Relaxed structures: amorphous W69B22Ta9

A learned potential made each cell by melting and quenching, and DFT then relaxed it at 0 K.

A cell of the glass, with its volume free (B21Ta9W67), relaxed in r2SCAN:
97
Lattice="11.1604 0 0 0 11.1604 0 0 0 11.1604" pbc="T T T"
W 7.491 4.136 0.033
W 0.952 7.893 0.241
W 9.486 1.116 0.287
W 1.612 5.118 0.26
W 9.434 8.469 0.406
W 10.032 3.805 0.794
W 4.849 4.912 0.921
W 6.791 8.665 0.9
W 1.029 2.396 1.099
W 5.27 2.333 1.169
W 0.177 10.64 1.228
B 2.889 3.789 1.525
W 4.303 9.105 1.638
W 7.425 6.237 1.728
Ta 2.822 0.546 1.947
W 7.781 1.972 1.996
Ta 10.529 6.329 2.017
B 6.598 4.049 2.141
B 5.217 7.069 2.063
Ta 2.853 6.254 2.215
W 8.519 10.512 2.42
B 8.556 8.135 2.495
W 1.908 8.983 2.546
W 5.757 11.106 2.469
W 10.509 1.538 2.891
W 0.925 4.242 3.015
B 4.476 1.555 3.115
W 8.677 4.239 3.131
W 10.628 8.807 3.242
B 0.795 10.847 3.495
W 3.448 3.362 3.563
W 5.546 5.437 3.672
W 6.495 8.45 3.659
W 6.134 2.758 3.945
W 3.897 7.726 4.126
B 8.626 9.161 4.246
B 4.698 9.951 4.168
B 3.225 5.447 4.41
W 8.484 6.789 4.398
B 10.877 3.133 4.522
Ta 1.044 6.732 4.456
W 1.398 1.511 4.709
Ta 6.943 11.012 4.887
W 8.692 2.153 4.965
W 10.025 10.792 5.126
W 4.299 0.77 5.233
W 1.911 9.626 5.239
W 10.091 5.012 5.424
W 1.742 4.117 5.705
W 7.47 4.494 5.761
W 10.34 8.154 5.889
W 6.121 6.77 5.964
W 4.512 4.123 6.116
B 2.372 0.442 6.279
W 3.062 6.587 6.336
W 7.775 8.999 6.322
W 4.715 9.083 6.294
W 6.352 2.072 6.572
B 1.183 7.818 6.627
W 10.653 2.506 6.65
W 8.61 0.453 7.299
B 8.323 2.739 7.341
W 0.464 11.057 7.26
B 9.702 9.666 7.407
W 0.42 5.828 7.471
W 1.968 2.287 7.602
Ta 8.458 6.696 7.552
B 6.341 8.318 7.887
Ta 5.979 10.913 7.967
W 3.257 10.782 8.061
W 4.926 6.653 8.232
W 4.451 2.242 8.334
W 6.374 4.45 8.288
Ta 2.534 8.107 8.468
W 9.147 4.339 8.568
W 2.91 4.896 8.594
W 10.93 8.113 8.629
W 10.037 1.909 9.039
B 1.325 9.96 8.992
W 8.011 9.259 9.096
Ta 7.066 2.077 9.487
W 0.682 3.761 9.486
B 8.439 0.281 9.571
B 1.291 6.377 9.577
B 8.98 7.501 9.613
W 10.411 10.435 9.681
W 5.184 9.023 9.809
B 5.055 5.235 9.935
W 1.384 0.874 10.058
B 5.364 3.529 10.205
W 7.033 6.638 10.164
W 10.229 5.953 10.296
W 4.444 0.428 10.514
W 3.117 2.81 10.596
W 3.707 6.936 10.639
W 2.602 9.779 10.827
W 6.97 11.037 11.137

A cell of the glass, with its volume free (B23Ta9W71), relaxed in r2SCAN:
103
Lattice="11.3862 0 0 0 11.3862 0 0 0 11.3862" pbc="T T T"
W 10.964 9.519 0.049
Ta 0.831 4.123 0.1
B 8.216 1.917 0.225
W 6.151 1.042 0.327
W 7.67 4.044 0.389
B 3.31 9.082 0.451
W 1.801 7.489 0.717
W 5.401 9.922 1.044
W 10.379 7.232 1.067
W 4.641 7.396 1.108
W 8.143 9.695 1.1
W 10.23 2.162 1.235
W 7.76 6.744 1.255
B 8.409 0.578 1.377
W 1.777 10.502 1.356
B 2.634 3.701 1.633
W 1.405 1.762 1.787
W 9.84 4.733 1.828
W 4.783 2.825 1.924
W 5.62 5.252 2.057
B 0.365 8.898 2.192
W 3.892 0.451 2.334
Ta 10.434 11.043 2.369
Ta 7.857 2.431 2.625
W 2.901 5.685 2.673
B 7.74 4.918 2.77
W 6.342 8.302 2.932
Ta 3.307 8.838 3.012
W 0.722 3.971 3.119
W 0.579 6.821 3.171
W 7.388 11 3.213
B 5.204 10.354 3.32
W 9.213 6.709 3.612
B 4.634 6.859 3.581
B 10.518 8.847 3.591
W 3.161 2.845 4.048
W 1.224 0.816 4.077
W 10.415 2.345 4.217
W 6.048 3.566 4.159
W 1.152 9.623 4.37
W 5.561 0.995 4.558
W 8.818 4.336 4.635
W 6.703 6.269 4.551
B 2.085 4.826 4.741
W 8.204 8.787 4.779
W 9.865 10.867 5.077
W 4.399 5.209 5.241
W 2.313 7.163 5.185
W 8.13 1.761 5.441
W 5.642 9.624 5.417
W 11.285 5.255 5.643
B 3.323 9.218 5.608
B 7.603 10.889 5.57
W 3.182 0.084 5.705
W 10.823 7.958 5.677
W 1.319 2.802 6.055
B 6.747 7.798 6.331
B 10.238 1.67 6.398
W 0.516 0.165 6.529
W 6.792 3.979 6.607
Ta 8.672 6.392 6.618
Ta 4.155 2.674 6.667
W 4.439 7.547 6.791
B 6.254 6.129 6.875
B 10.754 9.723 6.938
W 2.404 5.222 7.015
W 6.275 0.403 7.123
B 0.943 6.935 7.071
W 1.704 9.154 7.195
W 9.636 3.669 7.302
Ta 8.488 9.276 7.437
B 0.468 4.199 7.651
W 8.929 0.609 7.878
Ta 4.302 9.983 7.998
B 5.727 3.342 8.405
W 4.617 5.373 8.414
W 2.33 0.562 8.451
W 0.022 2.042 8.497
W 10.852 7.935 8.459
W 6.551 7.781 8.608
B 8.764 7.008 8.737
W 7.552 4.933 8.897
W 11.048 10.609 8.921
Ta 2.398 3.426 9.022
W 4.811 1.336 9.062
B 0.054 4.307 9.304
W 1.495 6.223 9.337
W 7.381 2.086 9.406
W 6.611 10.388 9.807
W 4.045 7.921 9.879
W 1.809 9.314 9.943
W 9.683 3.089 10.228
W 9.948 5.805 10.253
W 8.669 8.393 10.356
W 5.336 3.626 10.525
B 0.179 7.523 10.553
W 9.103 0.125 10.671
W 6.08 6.184 10.699
W 3.785 10.962 10.717
W 0.599 0.763 10.866
B 6.476 8.416 11.057
W 3.161 2.125 11.299
W 3.388 5.223 11.293

A cell of the glass, with its volume free (B21Ta9W67), relaxed in r2SCAN:
97
Lattice="11.1462 0 0 0 11.1462 0 0 0 11.1462" pbc="T T T"
W 4.388 2.428 0.107
W 6.793 3.926 0.106
W 0.275 7.872 0.15
W 1.677 1.216 0.226
W 10.797 10.506 0.17
B 5.806 0.232 0.488
W 4.827 8.258 0.583
W 0.042 3.631 0.758
Ta 8.207 11.048 1.038
W 6.821 6.371 1.391
W 3.753 0.087 1.496
W 8.498 2.611 1.52
W 2.531 3.949 1.543
Ta 2.624 7.067 1.499
B 4.698 6.253 1.924
W 9.542 6.153 1.974
W 1.48 9.862 2.014
W 6.147 1.68 2.095
W 10.679 1.121 2.18
B 3.877 2.268 2.43
B 7.64 4.568 2.387
B 0.354 7.521 2.407
B 3.609 9.13 2.378
W 10.082 9.251 2.376
W 5.247 4.101 2.572
W 5.817 10.279 2.657
W 7.743 8.477 2.914
B 0.737 3.073 3.086
W 0.901 5.433 3.091
W 2.022 1.131 3.193
W 9.756 3.766 3.391
W 5.09 7.874 3.386
Ta 8.514 0.448 3.895
W 3.68 5.758 3.869
W 2 7.932 3.977
W 7.132 3.151 4.258
W 10.153 7.031 4.323
W 2.647 3.412 4.395
Ta 6.953 5.989 4.38
W 3.445 10.128 4.393
W 4.681 1.54 4.538
B 9.456 9.316 4.574
Ta 0.454 10.246 4.559
W 0.007 1.775 4.959
B 8.723 4.725 5.046
W 6.131 10.478 5.252
W 0.004 4.391 5.547
W 7.757 8.411 5.641
W 4.816 4.391 5.877
W 2.047 6.104 5.929
W 2.262 0.944 6.002
W 4.384 7.541 5.963
B 2.286 8.63 6.049
W 9.048 2.877 6.229
B 7.241 4.383 6.248
W 10.809 8.405 6.447
Ta 9.112 10.866 6.516
W 6.575 2.01 6.671
W 9.001 5.993 6.736
B 0.301 11.013 6.74
B 0.078 6.075 6.999
B 5.982 8.712 7.02
B 1.589 9.913 6.98
W 2.213 3.388 7.05
W 3.897 10.023 7.149
W 6.406 6.304 7.315
W 4.28 1.575 7.825
W 10.829 1.718 7.774
W 6.485 10.721 7.938
B 8.375 1.58 8.09
B 1.367 5.584 8.198
Ta 3.667 5.823 8.328
W 2.035 7.978 8.319
W 8.076 8.439 8.257
W 7.897 3.969 8.526
W 10.699 4.273 8.5
W 1.93 0.31 8.66
W 5.275 3.798 8.765
W 11.057 9.629 8.771
B 8.433 6.29 8.913
W 10.569 6.966 8.898
W 4.9 8.315 8.947
W 8.863 10.874 9.408
W 2.411 3.492 9.701
B 11.133 0.763 9.752
Ta 6.678 1.55 9.874
B 0.426 2.481 9.903
W 6.499 6.37 9.92
W 4.341 10.935 9.953
W 9.396 2.206 10.233
B 3.23 7.238 10.248
W 1.393 5.691 10.488
W 6.664 9.595 10.53
W 2.385 9.382 10.638
W 9.181 5.206 10.763
Ta 8.871 8.22 11.018
W 4.307 5.309 11.112

A cell of the glass, with its volume free (B23Ta9W71), relaxed in r2SCAN:
103
Lattice="11.3555 0 0 0 11.3555 0 0 0 11.3555" pbc="T T T"
Ta 6.569 6.304 0.012
W 0.011 3.617 0.153
W 2.39 10.267 0.43
B 8.962 3.057 0.536
W 8.938 5.242 0.512
W 9.543 7.916 0.471
W 4.329 8.079 0.753
W 11.016 10.03 1.015
B 1.42 5.247 1.245
B 3.141 0.864 1.31
B 6.563 8.23 1.427
W 2.671 3.212 1.476
W 1.646 7.603 1.491
W 4.062 5.424 1.608
Ta 5.043 10.606 1.591
Ta 5.149 2.071 1.685
W 8.175 9.85 1.674
Ta 6.916 4.125 1.835
Ta 0.852 1.298 1.912
Ta 7.772 1.3 1.93
B 5.759 6.826 2.128
W 10.725 5.715 2.221
B 0.625 3.775 2.361
W 9.93 2.847 2.456
B 3.23 9.119 2.453
W 8.118 6.859 2.627
W 10.886 8.344 3.017
W 10.063 11.257 3.028
W 1.562 10.401 3.261
B 1.721 3.11 3.617
W 1.673 5.465 3.57
W 3.877 7.074 3.608
W 6.273 8.473 3.627
W 3.228 1.301 3.713
W 5.99 5.521 3.98
W 3.882 4.011 4.121
W 6.17 2.454 4.218
W 7.087 11.093 4.224
W 8.262 4.268 4.339
W 8.87 9.015 4.5
W 4.219 9.868 4.48
W 10.996 3.988 4.643
W 9.847 6.385 4.637
B 5.089 0.539 4.735
W 9.08 1.54 4.683
W 0.493 1.417 4.837
W 1.838 8.318 4.78
B 2.74 6.113 5.419
B 11.044 8.071 5.424
W 10.986 10.303 5.599
W 7.337 6.836 5.733
B 2.351 1.72 5.794
B 7.045 9.212 5.759
B 5.48 8.453 5.911
W 2.068 3.893 6.067
W 2.477 10.967 6.23
W 4.38 1.977 6.358
W 0.401 6.076 6.427
W 6.225 4.031 6.453
W 4.836 6.288 6.525
B 9.973 0.913 6.626
W 7.413 1.658 6.606
W 5.546 10.826 6.797
Ta 9.032 4.825 6.92
W 8.486 10.549 6.887
W 10.819 2.845 7.145
Ta 9.452 7.857 7.162
W 0.981 8.732 7.359
W 3.81 8.809 7.36
W 2.629 6.341 7.75
B 10.374 9.668 7.889
W 1.977 1.873 8.004
W 6.657 8.482 7.982
B 3.936 0.456 8.124
B 7.65 3.268 8.292
W 3.836 4.037 8.356
W 11.164 0.22 8.465
B 10.465 5.949 8.512
W 5.76 1.877 8.651
B 0.645 6.875 8.685
B 6.939 10.895 8.669
W 8.73 1.342 8.819
W 0.905 4.371 8.792
W 6.584 5.149 8.762
W 2.226 10.632 9.068
B 11.082 2.399 9.404
W 4.686 6.884 9.443
W 8.618 6.781 9.518
W 9.508 4.023 9.558
W 8.894 9.932 9.608
W 4.665 10.021 9.621
W 2.41 8.01 9.937
W 11.32 8.932 9.901
W 4.128 1.28 10.597
W 1.511 1.622 10.606
W 2.535 5.344 10.626
B 0.524 11.009 10.589
W 7.189 2.842 10.686
W 6.763 8.923 10.72
W 4.824 4.038 10.773
W 11.315 6.252 10.756
W 6.872 0.216 10.872
Ta 9.904 1.013 11.197

A cell of the glass, with its volume free (B21Ta9W67), relaxed in r2SCAN:
97
Lattice="11.1688 0 0 0 11.1688 0 0 0 11.1688" pbc="T T T"
W 7.042 9.644 0.015
W 1.896 0.665 0.208
W 7.128 1.274 0.186
B 3.652 1.936 0.297
W 2.625 8.843 0.518
Ta 6.54 5.369 0.573
Ta 9.788 1.876 0.831
B 1.627 6.814 0.853
B 2.202 4.992 1.002
W 9.338 4.984 1.119
W 5.163 8.146 1.137
W 10.607 7.59 1.232
B 5.137 1.831 1.329
W 0.902 3.192 1.584
W 4.033 3.858 1.609
W 0.246 10.209 1.574
W 8.684 10.604 1.773
W 7.866 7.37 2.018
B 0.93 1.038 2.132
W 7.081 3.031 2.11
W 3.428 6.551 2.239
B 6.823 9.257 2.241
W 5.903 0.054 2.442
W 3.181 1.375 2.495
W 0.863 5.647 2.689
W 3.432 9.874 2.737
B 7.846 5.22 2.861
W 10.182 0.98 3.288
W 9.877 3.683 3.316
W 5.567 5.314 3.323
W 1.363 8.286 3.308
W 5.317 8.347 3.746
W 10.093 9.044 3.739
W 9.822 6.287 3.805
W 2.63 4.012 3.975
W 1.338 11.03 4.028
W 5.017 2.636 4.118
W 7.504 1.136 4.29
W 7.596 9.547 4.31
B 2.527 1.711 4.648
W 7.54 3.797 4.671
B 0.347 4.746 4.702
B 9.373 2.243 4.947
W 3.21 6.641 4.896
W 7.483 6.649 4.864
Ta 4.41 0.078 4.976
B 5.334 6.628 5.053
B 0.55 9.469 5.438
W 0.392 2.508 5.478
W 0.552 7.129 5.588
W 9.988 11.131 5.678
W 2.835 9.125 5.784
W 9.829 4.767 6.206
W 9.276 8.25 6.257
W 3.306 2.646 6.439
W 1.859 4.952 6.472
W 5.453 5.066 6.462
W 5.798 8.274 6.477
W 7.164 10.748 6.542
Ta 1.678 0.369 6.716
W 5.947 2.288 6.736
B 7.607 4.252 6.758
W 8.643 2.181 6.964
B 10.725 1.311 7.407
W 0.365 9.045 7.641
W 8.013 6.295 7.681
W 4.684 10.475 7.658
W 3.012 7.143 7.758
W 10.931 6.292 8.066
Ta 0.618 3.262 8.215
W 9.339 10.629 8.181
W 3.825 4.253 8.37
B 9.515 8.157 8.505
Ta 7.249 8.823 8.66
W 7.034 3.775 8.792
W 6.801 0.64 8.892
W 3.459 1.459 8.869
B 1.845 5.391 8.89
W 2.493 10.036 9.044
W 5.75 6.18 9.063
W 0.423 0.544 9.343
W 9.295 1.91 9.437
W 9.41 4.473 9.553
W 4.709 8.541 9.604
W 1.282 7.617 9.837
W 2.345 3.428 10.446
W 8.809 6.982 10.351
W 9.955 9.347 10.415
B 0.195 2.705 10.524
Ta 5.285 3.14 10.532
B 8.679 11.141 10.473
Ta 3.523 6.024 10.621
B 0.926 9.828 10.615
B 6.666 7.501 10.696
W 0.413 5.297 10.787
B 7.993 3.416 11.067
Ta 4.578 11.025 11.133

A cell of the glass, with its volume free (B23Ta9W71), relaxed in r2SCAN:
103
Lattice="11.3497 0 0 0 11.3497 0 0 0 11.3497" pbc="T T T"
Ta 10.613 1.676 0.092
W 6.413 2.296 0.086
W 10.073 4.981 0.15
W 6.658 7.847 0.076
W 1.898 4.822 0.207
B 8.263 6.322 0.743
W 10.068 10.553 0.887
W 4.488 4.131 1.01
Ta 10.179 7.87 0.999
W 3.677 6.985 1.08
B 0.744 9.556 1.244
B 8.096 9.363 1.267
W 3.132 9.637 1.272
B 0.414 6.052 1.388
W 8.596 3.11 1.526
B 6.625 4.106 1.57
W 7.584 0.365 1.664
W 1.406 0.487 1.685
W 4.348 0.935 1.815
Ta 0.277 3.499 1.925
W 5.911 6.214 2.136
W 5.854 9.391 2.061
W 2.898 2.983 2.665
W 8.156 7.587 2.728
W 1.313 7.814 2.71
W 10.306 1.194 2.859
W 6.027 2.557 3.021
W 1.975 5.358 3.124
W 10.36 5.812 3.164
B 9.593 3.582 3.408
W 7.659 4.801 3.488
W 0.299 10.096 3.489
W 8.928 10.051 3.469
B 10.45 8.064 3.684
W 3.149 10.483 3.701
W 3.925 7.616 3.844
Ta 5.958 11.157 4.023
W 1.601 1.323 4.121
W 4.455 4.957 4.142
W 8.326 1.796 4.375
W 6.48 8.483 4.639
W 11.295 3.255 4.773
W 4.11 2.171 4.878
B 4.552 9.44 5.15
W 8.955 7.257 5.305
Ta 0.615 6.486 5.359
B 1.399 10.847 5.421
W 10.605 0.494 5.571
W 9.221 4.63 5.554
W 2.192 4.129 5.682
W 2.349 8.818 5.688
Ta 6.435 3.744 5.795
W 6.362 6.311 6.047
W 8.112 10.598 5.951
W 6.329 1.168 6.177
W 10.759 9.123 6.156
B 5.833 10.146 6.163
W 3.685 11.178 6.292
W 1.642 1.728 6.729
W 9.004 2.137 7.021
Ta 3.824 5.676 7.097
W 4.779 8.411 7.24
W 4.261 2.577 7.459
W 11.002 4.043 7.512
B 1.351 5.563 7.469
W 10.387 6.722 7.542
Ta 7.885 8.416 7.674
W 1.082 10.64 7.66
B 7.684 0.623 7.902
B 5.752 4.584 7.852
W 8.018 5.088 7.905
W 1.721 7.749 7.938
B 3.111 9.706 8.035
W 9.611 10.817 8.022
W 5.817 10.942 8.347
W 6.8 2.658 8.518
Ta 2.05 3.723 8.734
W 0.005 1.566 8.846
W 5.84 6.578 8.982
W 3.191 0.647 9.096
B 9.82 5.179 9.123
B 6.148 8.906 9.343
B 1.856 9.397 9.325
W 10.842 8.838 9.368
B 5.274 1.439 9.579
W 4.521 3.801 9.749
W 0.391 5.983 9.709
W 9.106 3.257 9.763
W 3.286 6.254 9.821
W 8.805 6.97 9.862
W 3.952 8.862 9.982
W 8.294 0.818 10.084
B 10.279 11.04 10.095
B 0.223 3.537 10.268
W 8.29 9.606 10.287
W 1.104 10.894 10.648
W 7.093 4.866 10.835
B 4.29 1.559 10.978
W 5.52 10.821 11.043
B 5.172 5.984 11.068
W 1.461 7.986 11.109
W 2.12 2.235 11.199
B 3.245 0.155 11.33
